Relaxed crystal structures

K4PdSn4 (P42/n), relaxed in PBE:
{"group": "P4_2/n", "origin": 1, "cell": {"a": 10.054, "c": 6.706}, "sites": [["Pd", "2b", 0, 0, 0.5], ["Sn", "8g", 0.1487, 0.0433, 0.1536], ["K", "8g", 0.297, 0.0742, 0.6402]]}

Cs3PdSn3Bi (P21/m), relaxed in PBE:
{"group": "P2_1/m", "cell": {"a": 7.457, "b": 14.194, "c": 6.723, "beta": 90.76}, "sites": [["Pd", "2e", 0.248, 0.25, 0.3237], ["Sn", "2e", 0.0413, 0.25, 0.9768], ["Bi", "2e", 0.4589, 0.25, 0.9725], ["Sn", "4f", 0.2386, 0.1419, 0.6603], ["Cs", "2e", 0.7467, 0.25, 0.4622], ["Cs", "4f", 0.2508, -0.0028, 0.1682]]}

Cs3PdSn3Bi (P21/m), relaxed in PBE:
{"group": "P2_1/m", "cell": {"a": 13.9, "b": 7.637, "c": 6.71, "beta": 88.37}, "sites": [["Pd", "2e", 0.2537, 0.25, 0.3053], ["Sn", "4f", 0.2484, 0.0482, 0.9683], ["Sn", "2e", 0.1429, 0.25, 0.6542], ["Bi", "2e", 0.3658, 0.25, 0.6508], ["Cs", "2e", 0.2549, 0.75, 0.4526], ["Cs", "2e", -0.0076, 0.25, 0.1688], ["Cs", "2e", 0.5107, 0.25, 0.15]]}

Cs4Pd2Sn9 (P4), relaxed in PBE:
{"group": "P4", "cell": {"a": 8.409, "c": 8.733}, "sites": [["Pd", "1a", 0, 0, 0], ["Pd", "1a", 0, 0, 0.6476], ["Sn", "1a", 0, 0, 0.3368], ["Sn", "4d", 0.2947, 0.0604, 0.1194], ["Sn", "4d", 0.2246, -0.1601, 0.8277], ["Cs", "2c", 0, 0.5, 0.5112], ["Cs", "1b", 0.5, 0.5, 0.1097], ["Cs", "1b", 0.5, 0.5, 0.664]]}

TiPdSn (F-43m), relaxed in PBE:
{"group": "F-43m", "cell": {"a": 6.213}, "sites": [["Ti", "4a", 0, 0, 0], ["Sn", "4b", 0.5, 0.5, 0.5], ["Pd", "4c", 0.25, 0.25, 0.25]]}

Ta2RuPdSn2 (I-42d), relaxed in PBE:
{"group": "I-42d", "cell": {"a": 6.232, "c": 12.425}, "sites": [["Ru", "4a", 0, 0, 0], ["Pd", "4b", 0, 0, 0.5], ["Ta", "8d", 0.2387, 0.25, 0.125], ["Sn", "8d", 0.7487, 0.25, 0.125]]}

Nb2RuPdSn2 (I-42d), relaxed in PBE:
{"group": "I-42d", "cell": {"a": 6.237, "c": 12.437}, "sites": [["Ru", "4a", 0, 0, 0], ["Pd", "4b", 0, 0, 0.5], ["Nb", "8d", 0.2375, 0.25, 0.125], ["Sn", "8d", 0.7478, 0.25, 0.125]]}

Nb2FePdSn2 (I-42d), relaxed in PBE:
{"group": "I-42d", "cell": {"a": 6.138, "c": 12.16}, "sites": [["Fe", "4a", 0, 0, 0], ["Pd", "4b", 0, 0, 0.5], ["Nb", "8d", 0.2297, 0.25, 0.125], ["Sn", "8d", 0.756, 0.25, 0.125]]}
